Relaxed structures: Cd(0001) on Al-ended Ti2AlN(0001) (211 MAX structure)

The metal film is strained to fit the substrate, and the learned potential PET-MAD placed it. DFT then relaxed the substrate's upper half and the film's two nearest planes, with the rest of the film rigid.

The strained film alone (28 Cd atoms), relaxed in r2SCAN+rVV10:
28
Lattice="-1.4854 7.7187 0 -5.9419 -5.1458 0 0 0 33.2362" pbc="T T F"
Cd -4.354 -0.798 19.32
Cd -6.676 1.055 19.432
Cd -3.926 2.15 19.403
Cd -1.173 3.248 19.411
Cd -3.495 5.089 19.406
Cd -4.785 -3.733 19.461
Cd -1.588 0.301 19.465
Cd -3.721 -2.382 22.147
Cd -6.046 -0.541 22.149
Cd -3.291 0.553 22.148
Cd -2.867 3.501 22.15
Cd -0.533 1.663 22.183
Cd -5.627 2.394 22.177
Cd -2.444 6.439 22.176
Cd -4.774 -3.732 24.876
Cd -4.35 -0.791 24.876
Cd -1.591 0.312 24.876
Cd -6.684 1.047 24.876
Cd -3.926 2.149 24.876
Cd -1.167 3.252 24.876
Cd -3.501 5.09 24.876
Cd -3.713 -2.384 27.661
Cd -6.048 -0.546 27.661
Cd -3.289 0.557 27.661
Cd -0.53 1.659 27.661
Cd -5.623 2.394 27.661
Cd -2.865 3.497 27.661
Cd -2.44 6.437 27.661

The substrate's slab alone (14 Al, 14 N and 28 Ti atoms), relaxed in r2SCAN+rVV10:
56
Lattice="-1.4854 7.7187 0 -5.9419 -5.1458 0 0 0 33.2362" pbc="T T F"
Ti -5.944 -3.429 5.5
Ti -4.458 -0.856 5.5
Ti -1.487 -0.856 5.5
Ti -5.944 1.717 5.5
Ti -2.973 1.717 5.5
Ti -4.458 4.29 5.5
Ti -1.487 4.29 5.5
N -4.459 -2.571 6.629
N -5.944 0.002 6.629
N -2.973 0.002 6.629
N -0.002 0.002 6.629
N -4.459 2.575 6.629
N -1.488 2.575 6.629
N -2.973 5.148 6.629
Ti -5.944 -1.714 7.791
Ti -2.973 -1.714 7.791
Ti -4.458 0.859 7.791
Ti -1.487 0.859 7.791
Ti -5.944 3.432 7.791
Ti -2.973 3.432 7.791
Ti -1.487 6.005 7.791
Al -5.942 -3.431 10.035
Al -4.456 -0.858 10.035
Al -1.485 -0.858 10.035
Al -5.942 1.715 10.035
Al -2.971 1.715 10.035
Al -4.456 4.288 10.035
Al -1.485 4.288 10.035
Ti -5.942 -1.715 12.27
Ti -2.971 -1.715 12.27
Ti -4.456 0.858 12.27
Ti -1.486 0.858 12.27
Ti -5.942 3.431 12.27
Ti -2.971 3.431 12.27
Ti -1.486 6.003 12.27
N -4.456 -2.573 13.432
N -5.942 0 13.432
N -2.971 0 13.432
N 0 0 13.432
N -4.456 2.573 13.432
N -1.485 2.573 13.432
N -2.971 5.146 13.432
Ti -5.942 -3.43 14.613
Ti -4.456 -0.858 14.613
Ti -1.485 -0.858 14.613
Ti -5.942 1.715 14.613
Ti -2.971 1.715 14.613
Ti -4.456 4.288 14.613
Ti -1.485 4.288 14.613
Al -5.942 -1.715 16.838
Al -2.971 -1.715 16.838
Al -4.456 0.858 16.838
Al -1.485 0.858 16.838
Al -5.942 3.431 16.838
Al -2.971 3.431 16.838
Al -1.485 6.003 16.838

The strained film alone (28 Cd atoms), relaxed in r2SCAN+rVV10:
28
Lattice="-1.4854 7.7187 0 -5.9419 -5.1458 0 0 0 33.2362" pbc="T T F"
Cd -4.764 -3.719 19.127
Cd -4.339 -0.778 19.127
Cd -1.58 0.324 19.127
Cd -6.674 1.059 19.127
Cd -3.915 2.162 19.127
Cd -1.156 3.265 19.127
Cd -3.49 5.102 19.127
Cd -3.703 -2.372 21.929
Cd -6.037 -0.534 21.929
Cd -3.278 0.568 21.929
Cd -0.52 1.671 21.929
Cd -5.613 2.406 21.929
Cd -2.854 3.509 21.929
Cd -2.429 6.449 21.929
Cd -4.763 -3.721 24.643
Cd -4.338 -0.78 24.643
Cd -1.58 0.322 24.643
Cd -6.673 1.057 24.643
Cd -3.914 2.16 24.643
Cd -1.155 3.263 24.643
Cd -3.49 5.1 24.643
Cd -3.702 -2.373 27.429
Cd -6.036 -0.535 27.429
Cd -3.277 0.567 27.429
Cd -0.519 1.67 27.429
Cd -5.612 2.405 27.429
Cd -2.853 3.508 27.429
Cd -2.429 6.448 27.429
